Relaxed structures from a DFT study of a free-standing (-111) film of 3 cation layers cut from monoclinic (P21/c) Hf0.5Zr0.5O2; Hf and Zr in alternate planes, bare

They can include metastable forms, forms that only their symmetry keeps from distorting, and reference structures, such as a clean host or a free molecule. Many lattices were held, and may come from another functional. Learned potentials proposed many of the starting structures, and made any amorphous part.

A film (6 Hf, 24 O and 6 Zr atoms), relaxed in r2SCAN+rVV10:
36
Lattice="6.7262 0 0 3.2387 6.5365 0 0 0 22.8" pbc="T T F"
O 8.498 4.342 7.005
O 5.553 3.5 7.462
O 0.266 0.178 7.554
O 3.401 2.322 7.902
Zr 3.525 4.451 7.882
Hf 5.389 1.556 8.172
O 7.266 6.495 8.172
Zr 2.076 0.85 8.432
Hf 7.141 4.447 8.454
O 7.336 2.302 8.951
O 5.164 5.407 9.153
O 2.339 4.55 9.493
O 5.14 1.818 10.141
O 2.358 1.139 10.515
O 6.881 4.225 10.735
Zr 7.103 2.053 11.047
O 0.189 0.009 11.184
Hf 5.373 5.599 11.28
Zr 8.827 5.014 11.505
O 4.07 4.044 11.584
Hf 3.864 2.014 11.758
O 7.295 6.391 12.054
O 1.897 2.928 12.296
O 5.801 2.229 12.662
O 5.111 5.997 13.293
O 9.046 5.19 13.642
O 3.615 1.772 13.855
Hf 2.158 3.209 14.347
Zr 7.026 6.144 14.384
Zr 5.576 2.496 14.651
O 6.971 4.074 14.676
O 0.858 1.691 14.827
Hf 3.91 6.123 14.875
O 3.914 3.913 15.258
O 5.431 0.545 15.359
O 5.665 6.22 15.795
